Relaxed structures: I41/amd Mg2NF(001) on Pm-3m SrTiO3(100)

4 cells of Mg2NF(001) on 5 of SrTiO3(100), with [010] along [012]; the film is strained by +5.0% and +5.0% in the plane and −4.1% along its normal. The learned potential PET-MAD placed the film on the substrate, for up to three pairs of terminations. DFT then relaxed up to 6 Å on each side of the interface, with the rest of the substrate held and the rest of the film rigid, and the same atoms of each slab alone.

The interface (32 F, 64 Mg, 32 N, 75 O, 25 Sr and 25 Ti atoms), relaxed in r2SCAN+rVV10:
253
Lattice="3.902 7.804 0 -7.804 3.902 0 0 0 50.4" pbc="T T F"
O -1.954 1.948 6.709
O -5.856 5.85 6.709
O -1.954 5.85 6.709
O 1.948 5.85 6.709
O -1.954 9.752 6.709
Sr -7.8 3.904 6.918
Sr -3.898 3.904 6.918
Sr 0.004 3.904 6.918
Sr -3.898 7.806 6.918
Sr 0.004 7.806 6.918
Ti -1.95 1.952 8.61
Ti -5.852 5.854 8.61
Ti -1.95 5.854 8.61
Ti 1.952 5.854 8.61
Ti -1.95 9.756 8.61
O -0.001 1.949 8.655
O -5.854 3.9 8.654
O -1.952 3.9 8.654
O 1.95 3.9 8.654
O -3.903 5.851 8.655
O -0.001 5.851 8.655
O -1.952 7.802 8.654
O 1.95 7.802 8.654
O -3.903 9.753 8.655
O -0.001 9.753 8.655
O -1.952 1.949 10.621
O -5.854 5.851 10.621
O -1.952 5.851 10.621
O 1.95 5.851 10.621
O -1.952 9.753 10.621
Sr -7.802 3.903 10.663
Sr -3.9 3.903 10.663
Sr 0.002 3.903 10.663
Sr -3.9 7.805 10.663
Sr 0.002 7.805 10.663
O -3.902 1.951 12.556
Ti -1.951 1.951 12.556
O 0 1.951 12.556
O -5.853 3.902 12.556
O -1.951 3.902 12.556
O 1.951 3.902 12.556
Ti -5.853 5.853 12.556
O -3.902 5.853 12.556
Ti -1.951 5.853 12.556
O 0 5.853 12.556
Ti 1.951 5.853 12.556
O -1.951 7.804 12.556
O 1.951 7.804 12.556
O -3.902 9.755 12.556
Ti -1.951 9.755 12.556
Sr 0 0 14.507
O -1.951 1.951 14.507
Sr -3.902 3.902 14.507
Sr 0 3.902 14.507
O -5.853 5.853 14.507
O -1.951 5.853 14.507
O 1.951 5.853 14.507
Sr -3.902 7.804 14.507
Sr 0 7.804 14.507
O -1.951 9.755 14.507
O -3.902 1.951 16.458
Ti -1.951 1.951 16.458
O 0 1.951 16.458
O -5.853 3.902 16.458
O -1.951 3.902 16.458
O 1.951 3.902 16.458
Ti -5.853 5.853 16.458
O -3.902 5.853 16.458
Ti -1.951 5.853 16.458
O 0 5.853 16.458
Ti 1.951 5.853 16.458
O -1.951 7.804 16.458
O 1.951 7.804 16.458
O -3.902 9.755 16.458
Ti -1.951 9.755 16.458
Sr 0 0 18.409
O -1.951 1.951 18.409
Sr -3.902 3.902 18.409
Sr 0 3.902 18.409
O -5.853 5.853 18.409
O -1.951 5.853 18.409
O 1.951 5.853 18.409
Sr -3.902 7.804 18.409
Sr 0 7.804 18.409
O -1.951 9.755 18.409
Ti -1.988 1.962 20.31
O -1.91 3.91 20.263
Ti -1.943 5.841 20.315
Ti -5.863 5.851 20.332
O 0.007 5.884 20.325
O -5.851 7.776 20.304
O -3.897 9.778 20.276
O 0.01 1.945 20.442
O -3.897 1.952 20.367
O -5.832 3.931 20.375
O -3.869 5.84 20.413
Ti 1.957 5.849 20.424
O -1.96 7.78 20.427
Ti -2.005 9.754 20.431
O 1.962 7.854 20.461
Sr 0.074 3.923 22.166
O 2.033 5.731 22.24
O -2.086 2.245 22.321
Sr -4.039 3.88 22.304
Sr -3.896 7.825 22.34
Sr -0.025 7.827 22.305
O -2.075 9.798 22.291
O -1.745 5.682 22.352
O -5.739 5.944 22.368
Sr 3.826 7.686 22.381
O 0.024 2.084 24.048
Ti -2.079 2.121 24.112
O -1.845 7.745 24.083
O 1.915 8.002 24.057
Ti -5.931 5.622 24.201
Ti -1.877 5.829 24.173
O -3.729 5.861 24.188
O -3.885 2.154 24.421
O -5.93 3.806 24.449
O 0.247 5.564 24.489
O -1.816 3.947 24.623
Ti -2.196 9.511 24.695
O -4.148 9.627 24.74
Ti 1.867 6.418 24.994
Mg 0.124 3.733 25.412
O -5.784 6.93 25.457
Mg -4.593 3.248 26.144
Mg -3.836 6.626 26.139
F -1.74 6.312 26.34
N -1.949 9.36 26.467
N 1.752 6.996 26.73
Mg -1.264 1.117 27.135
N -0.448 2.931 27.085
N -4.197 4.907 27.061
Mg -0.378 7.943 27.059
Mg -3.97 9.915 27.144
F -3.147 1.972 27.156
F -7.285 4.104 27.25
Mg -2.188 4.135 27.275
Mg -6.222 5.881 27.29
F -4.417 7.977 27.395
Mg 1.645 6.833 28.945
Mg -0.182 3.256 29.063
Mg -4.178 5.023 29.068
Mg -2.192 8.969 29.141
F -1.397 0.971 29.18
N -0.337 7.903 29.169
N -2.185 4.113 29.333
N -6.126 6.027 29.327
N -4.102 9.932 29.259
F 0.766 5.069 29.415
Mg -3.186 2.131 29.538
F -5.119 3.017 29.523
Mg -5.037 7.935 29.531
Mg -7.07 4.055 29.573
Mg -1.3 6.039 29.645
F -3.151 7.014 29.585
Mg -2.199 4.067 31.363
Mg -6.101 6.018 31.363
Mg -0.248 7.969 31.363
Mg -4.15 9.92 31.363
N -3.173 2.115 31.675
F -0.247 3.091 31.674
N -7.075 4.066 31.675
F -4.149 5.042 31.674
N -1.222 6.017 31.675
F 1.704 6.993 31.674
N -5.124 7.968 31.675
F -2.198 8.944 31.674
Mg -1.223 1.139 31.989
Mg -5.125 3.09 31.989
Mg 0.728 5.041 31.989
Mg -3.174 6.992 31.989
Mg -3.175 2.114 33.757
Mg -7.077 4.065 33.757
Mg -1.224 6.016 33.757
Mg -5.126 7.967 33.757
N -1.223 1.14 34.07
N -5.125 3.091 34.07
F -2.196 4.066 34.07
N 0.728 5.042 34.07
F -6.098 6.017 34.07
N -3.174 6.993 34.07
F -0.245 7.968 34.07
F -4.147 9.919 34.07
Mg -0.247 3.09 34.384
Mg -4.149 5.041 34.384
Mg 1.704 6.992 34.384
Mg -2.198 8.943 34.384
Mg -1.223 1.14 36.152
Mg -5.125 3.091 36.152
Mg 0.728 5.042 36.152
Mg -3.174 6.993 36.152
F -3.173 2.115 36.463
N -0.247 3.091 36.464
F -7.075 4.066 36.463
N -4.149 5.042 36.464
F -1.222 6.018 36.463
N 1.704 6.993 36.464
F -5.124 7.968 36.463
N -2.198 8.944 36.464
Mg -2.199 4.065 36.778
Mg -6.101 6.016 36.778
Mg -0.248 7.967 36.778
Mg -4.15 9.918 36.778
Mg -0.249 3.089 38.546
Mg -4.151 5.04 38.546
Mg 1.702 6.991 38.546
Mg -2.2 8.942 38.546
F -1.221 1.139 38.859
F -5.123 3.091 38.859
N -2.198 4.066 38.859
F 0.73 5.041 38.859
N -6.1 6.017 38.859
F -3.172 6.992 38.859
N -0.247 7.968 38.859
N -4.149 9.919 38.859
Mg -3.174 2.114 39.173
Mg -7.076 4.065 39.173
Mg -1.223 6.016 39.173
Mg -5.125 7.967 39.173
Mg -2.2 4.066 40.951
Mg -6.102 6.017 40.951
Mg -0.249 7.968 40.951
Mg -4.151 9.919 40.951
N -3.175 2.115 41.237
N -7.077 4.066 41.237
N -1.224 6.017 41.237
N -5.126 7.968 41.237
F -0.248 3.09 41.29
F -4.15 5.041 41.29
F 1.703 6.992 41.29
F -2.199 8.943 41.29
Mg -1.224 1.14 41.545
Mg -5.126 3.091 41.545
Mg 0.727 5.042 41.545
Mg -3.175 6.993 41.545
Mg -3.177 2.115 43.37
Mg -7.079 4.066 43.37
Mg -1.226 6.017 43.37
Mg -5.128 7.968 43.37
N -1.226 1.139 43.626
N -5.128 3.09 43.626
F -2.197 4.066 43.573
N 0.725 5.041 43.626
F -6.099 6.017 43.573
N -3.177 6.992 43.626
F -0.246 7.968 43.573
F -4.148 9.919 43.573
Mg -0.255 3.091 43.759
Mg -4.157 5.043 43.759
Mg 1.696 6.993 43.759
Mg -2.206 8.944 43.759

The strained slab of I41/amd Mg2NF(001) alone (32 F, 64 Mg and 32 N atoms), relaxed in r2SCAN+rVV10:
128
Lattice="3.902 7.804 0 -7.804 3.902 0 0 0 30.24" pbc="T T F"
Mg -1.2 1.162 6.638
Mg -5.102 3.113 6.638
Mg 0.751 5.064 6.638
Mg -3.151 7.015 6.638
N -0.223 3.112 6.754
N -4.125 5.063 6.754
N 1.728 7.014 6.754
N -2.174 8.965 6.754
F -3.148 2.136 6.858
F -7.051 4.088 6.858
F -1.198 6.038 6.858
F -5.099 7.989 6.858
Mg -2.174 4.088 7.018
Mg -6.076 6.039 7.018
Mg -0.223 7.99 7.018
Mg -4.125 9.941 7.018
Mg -0.223 3.112 8.838
Mg -4.125 5.064 8.838
Mg 1.728 7.014 8.838
Mg -2.174 8.965 8.838
F -1.198 1.161 9.033
F -5.1 3.112 9.033
F 0.753 5.063 9.033
F -3.149 7.014 9.033
N -2.173 4.088 9.145
N -6.075 6.039 9.145
N -0.222 7.99 9.145
N -4.124 9.941 9.145
Mg -3.149 2.137 9.426
Mg -7.051 4.088 9.426
Mg -1.198 6.039 9.426
Mg -5.1 7.99 9.426
Mg -2.173 4.088 11.217
Mg -6.075 6.039 11.217
Mg -0.222 7.99 11.217
Mg -4.124 9.941 11.217
N -3.148 2.137 11.529
F -0.221 3.113 11.528
N -7.05 4.088 11.529
F -4.123 5.064 11.528
N -1.197 6.039 11.529
F 1.73 7.015 11.528
N -5.098 7.99 11.529
F -2.172 8.966 11.528
Mg -1.198 1.161 11.843
Mg -5.1 3.111 11.843
Mg 0.753 5.062 11.843
Mg -3.149 7.013 11.843
Mg -3.149 2.136 13.611
Mg -7.051 4.087 13.611
Mg -1.198 6.038 13.611
Mg -5.1 7.989 13.611
N -1.197 1.161 13.924
N -5.099 3.112 13.924
F -2.171 4.088 13.925
N 0.754 5.063 13.924
F -6.073 6.039 13.925
N -3.148 7.014 13.924
F -0.22 7.99 13.925
F -4.122 9.941 13.925
Mg -0.221 3.112 14.238
Mg -4.123 5.063 14.238
Mg 1.73 7.014 14.238
Mg -2.172 8.965 14.238
Mg -1.198 1.162 16.006
Mg -5.1 3.113 16.006
Mg 0.753 5.064 16.006
Mg -3.149 7.015 16.006
F -3.148 2.137 16.317
N -0.221 3.112 16.318
F -7.05 4.088 16.317
N -4.123 5.063 16.318
F -1.197 6.039 16.317
N 1.73 7.014 16.318
F -5.099 7.99 16.317
N -2.172 8.965 16.318
Mg -2.173 4.087 16.632
Mg -6.075 6.038 16.632
Mg -0.222 7.989 16.632
Mg -4.124 9.94 16.632
Mg -0.223 3.111 18.4
Mg -4.125 5.062 18.4
Mg 1.728 7.013 18.4
Mg -2.174 8.964 18.4
F -1.195 1.161 18.713
F -5.097 3.112 18.713
N -2.173 4.088 18.713
F 0.756 5.063 18.713
N -6.075 6.039 18.713
F -3.146 7.014 18.713
N -0.222 7.99 18.713
N -4.124 9.941 18.713
Mg -3.148 2.136 19.027
Mg -7.05 4.087 19.027
Mg -1.197 6.038 19.027
Mg -5.099 7.989 19.027
Mg -2.175 4.088 20.805
Mg -6.077 6.039 20.805
Mg -0.224 7.99 20.805
Mg -4.126 9.941 20.805
N -3.149 2.137 21.091
F -0.222 3.112 21.144
N -7.051 4.088 21.091
F -4.124 5.063 21.144
N -1.198 6.039 21.091
F 1.729 7.014 21.144
N -5.1 7.99 21.091
F -2.173 8.965 21.144
Mg -1.199 1.162 21.399
Mg -5.101 3.113 21.399
Mg 0.752 5.064 21.399
Mg -3.15 7.015 21.399
Mg -3.152 2.136 23.224
Mg -7.054 4.087 23.224
Mg -1.201 6.038 23.224
Mg -5.103 7.989 23.224
F -2.171 4.088 23.428
F -6.074 6.039 23.428
F -0.22 7.99 23.428
F -4.122 9.941 23.428
N -1.2 1.161 23.48
N -5.102 3.112 23.48
N 0.751 5.063 23.48
N -3.151 7.014 23.48
Mg -0.229 3.113 23.613
Mg -4.131 5.064 23.613
Mg 1.722 7.015 23.613
Mg -2.18 8.966 23.613

The interface (32 F, 64 Mg, 32 N, 75 O, 25 Sr and 25 Ti atoms), relaxed in r2SCAN+rVV10:
253
Lattice="3.902 7.804 0 -7.804 3.902 0 0 0 50.4" pbc="T T F"
O -3.856 1.979 6.717
O 0.046 1.979 6.717
O -5.815 3.936 6.711
O -1.913 3.936 6.711
O -3.856 5.881 6.717
O 0.046 5.881 6.717
O -5.815 7.838 6.711
O -1.913 7.838 6.711
O 1.989 7.838 6.711
O -3.856 9.783 6.717
Ti -2.012 1.905 6.805
Ti -5.914 5.807 6.805
Ti -2.012 5.807 6.805
Ti 1.89 5.807 6.805
Ti -2.012 9.709 6.805
Sr -3.937 3.886 8.545
Sr -0.035 3.886 8.545
Sr -3.937 7.788 8.545
Sr -0.035 7.788 8.545
Sr 3.867 7.788 8.545
O -1.932 1.957 8.645
O -5.834 5.859 8.645
O -1.932 5.859 8.645
O 1.97 5.859 8.645
O -1.932 9.761 8.645
Ti -1.994 1.948 10.613
O -3.88 1.952 10.596
O 0.022 1.952 10.596
O -5.825 3.902 10.596
O -1.923 3.902 10.596
Ti -5.896 5.85 10.613
Ti -1.994 5.85 10.613
Ti 1.908 5.85 10.613
O -3.88 5.854 10.596
O 0.022 5.854 10.596
O -5.825 7.804 10.596
O -1.923 7.804 10.596
O 1.979 7.804 10.596
O -3.88 9.755 10.596
Ti -1.994 9.752 10.613
Sr 0 0 12.535
O -1.951 1.951 12.535
Sr -3.902 3.902 12.535
Sr 0 3.902 12.535
O -5.853 5.853 12.535
O -1.951 5.853 12.535
O 1.951 5.853 12.535
Sr -3.902 7.804 12.535
Sr 0 7.804 12.535
O -1.951 9.755 12.535
O -3.902 1.951 14.486
Ti -1.951 1.951 14.486
O 0 1.951 14.486
O -5.853 3.902 14.486
O -1.951 3.902 14.486
O 1.951 3.902 14.486
Ti -5.853 5.853 14.486
O -3.902 5.853 14.486
Ti -1.951 5.853 14.486
O 0 5.853 14.486
Ti 1.951 5.853 14.486
O -1.951 7.804 14.486
O 1.951 7.804 14.486
O -3.902 9.755 14.486
Ti -1.951 9.755 14.486
Sr 0 0 16.437
O -1.951 1.951 16.437
Sr -3.902 3.902 16.437
Sr 0 3.902 16.437
O -5.853 5.853 16.437
O -1.951 5.853 16.437
O 1.951 5.853 16.437
Sr -3.902 7.804 16.437
Sr 0 7.804 16.437
O -1.951 9.755 16.437
O -3.902 1.951 18.388
Ti -1.951 1.951 18.388
O 0 1.951 18.388
O -5.853 3.902 18.388
O -1.951 3.902 18.388
O 1.951 3.902 18.388
Ti -5.853 5.853 18.388
O -3.902 5.853 18.388
Ti -1.951 5.853 18.388
O 0 5.853 18.388
Ti 1.951 5.853 18.388
O -1.951 7.804 18.388
O 1.951 7.804 18.388
O -3.902 9.755 18.388
Ti -1.951 9.755 18.388
Sr 0.001 0.033 20.301
O -1.949 1.968 20.305
Sr -3.901 3.908 20.299
Sr -0.003 3.898 20.299
O -1.95 5.835 20.304
O 2.001 5.835 20.344
Sr -3.905 7.774 20.3
Sr -0.001 7.804 20.277
O -2.002 9.773 20.343
O -5.855 5.853 20.359
O -1.951 3.901 22.213
O 0.048 5.84 22.219
O -1.977 7.768 22.193
O 1.978 7.84 22.192
O -0.048 9.767 22.215
Ti -1.962 1.995 22.314
O -0.006 2.002 22.332
O -3.897 5.804 22.322
Ti -1.946 5.811 22.312
Ti 1.995 5.889 22.288
Ti -1.997 9.724 22.285
O -3.902 9.751 22.334
O -5.902 3.872 22.387
Ti -5.854 5.856 22.392
O -5.807 7.833 22.39
Sr -0.002 7.804 23.879
Sr -0.098 0.186 24.111
Sr -4.003 3.744 24.084
Sr 0.09 4.059 24.082
Sr -3.802 7.63 24.102
O -2.135 1.994 24.189
O -1.777 5.804 24.184
O -5.846 5.851 24.272
O 1.947 6.162 24.289
O -1.942 9.451 24.291
Mg 1.931 6.517 26.235
Mg -1.935 9.102 26.239
F 0.063 7.779 26.438
F -3.896 9.774 26.671
N -0.835 0.928 26.823
N -4.788 3.068 26.818
N 0.93 4.746 26.83
N -2.998 6.934 26.827
Mg -2.796 1.921 26.983
Mg 0.079 2.832 27.035
Mg -3.9 4.994 27.03
Mg -1.045 5.908 27.007
F -1.945 3.934 27.083
Mg -6.773 3.92 27.234
Mg -4.876 7.822 27.241
F -5.813 5.865 27.381
Mg -1.013 0.84 28.919
Mg -4.831 2.843 28.917
Mg 0.983 4.98 28.928
Mg -2.833 6.999 28.927
F 0.009 2.942 29.137
F -3.852 4.892 29.129
N -2.892 1.912 29.203
N -0.954 5.921 29.208
N -6.801 3.858 29.284
F 1.958 6.825 29.349
N -4.849 7.877 29.288
F -1.901 8.812 29.364
Mg -1.925 3.916 29.5
Mg -5.822 5.865 29.542
Mg 0.03 7.818 29.585
Mg -3.875 9.771 29.61
Mg -2.899 1.966 31.337
Mg -6.801 3.917 31.337
Mg -0.948 5.868 31.337
Mg -4.85 7.819 31.337
F -0.947 0.99 31.649
F -4.849 2.941 31.649
F 1.004 4.892 31.649
F -2.898 6.843 31.649
N -1.923 3.916 31.65
N -5.824 5.867 31.65
N 0.029 7.818 31.65
N -3.874 9.769 31.65
Mg 0.027 2.94 31.964
Mg -3.875 4.891 31.964
Mg 1.978 6.842 31.964
Mg -1.924 8.793 31.964
Mg -1.924 3.915 33.732
Mg -5.826 5.866 33.732
Mg 0.027 7.817 33.732
Mg -3.875 9.768 33.732
F -2.897 1.965 34.045
N 0.028 2.941 34.045
F -6.799 3.916 34.045
N -3.874 4.892 34.045
F -0.946 5.867 34.045
N 1.979 6.843 34.045
F -4.848 7.818 34.045
N -1.923 8.794 34.045
Mg -0.947 0.989 34.359
Mg -4.849 2.94 34.359
Mg 1.004 4.891 34.359
Mg -2.898 6.842 34.359
Mg 0.027 2.941 36.127
Mg -3.875 4.892 36.127
Mg 1.978 6.843 36.127
Mg -1.924 8.794 36.127
N -0.947 0.99 36.439
N -4.849 2.941 36.439
F -1.923 3.917 36.438
N 1.004 4.892 36.439
F -5.825 5.868 36.438
N -2.898 6.843 36.439
F 0.028 7.819 36.438
F -3.874 9.77 36.438
Mg -2.899 1.964 36.753
Mg -6.801 3.915 36.753
Mg -0.948 5.866 36.753
Mg -4.85 7.817 36.753
Mg -0.949 0.989 38.521
Mg -4.851 2.94 38.521
Mg 1.002 4.891 38.521
Mg -2.9 6.842 38.521
N -2.898 1.965 38.833
F 0.03 2.941 38.834
N -6.801 3.916 38.833
F -3.872 4.892 38.834
N -0.948 5.867 38.833
F 1.981 6.843 38.834
N -4.849 7.818 38.833
F -1.921 8.793 38.834
Mg -1.923 3.915 39.148
Mg -5.825 5.867 39.148
Mg 0.028 7.817 39.148
Mg -3.874 9.768 39.148
Mg -2.901 1.966 40.926
Mg -6.803 3.917 40.926
Mg -0.95 5.867 40.926
Mg -4.852 7.819 40.926
N -1.924 3.916 41.212
N -5.826 5.867 41.212
N 0.027 7.818 41.212
N -3.875 9.769 41.212
F -0.948 0.989 41.265
F -4.85 2.94 41.265
F 1.003 4.891 41.265
F -2.899 6.842 41.265
Mg 0.026 2.941 41.52
Mg -3.876 4.892 41.52
Mg 1.977 6.843 41.52
Mg -1.925 8.794 41.52
Mg -1.927 3.916 43.345
Mg -5.829 5.867 43.345
Mg 0.024 7.818 43.345
Mg -3.878 9.769 43.345
F -2.897 1.965 43.548
F -6.799 3.916 43.548
F -0.946 5.867 43.548
F -4.848 7.818 43.548
N 0.025 2.94 43.601
N -3.877 4.891 43.601
N 1.976 6.842 43.601
N -1.926 8.793 43.601
Mg -0.955 0.991 43.734
Mg -4.857 2.942 43.734
Mg 0.996 4.893 43.734
Mg -2.906 6.844 43.734
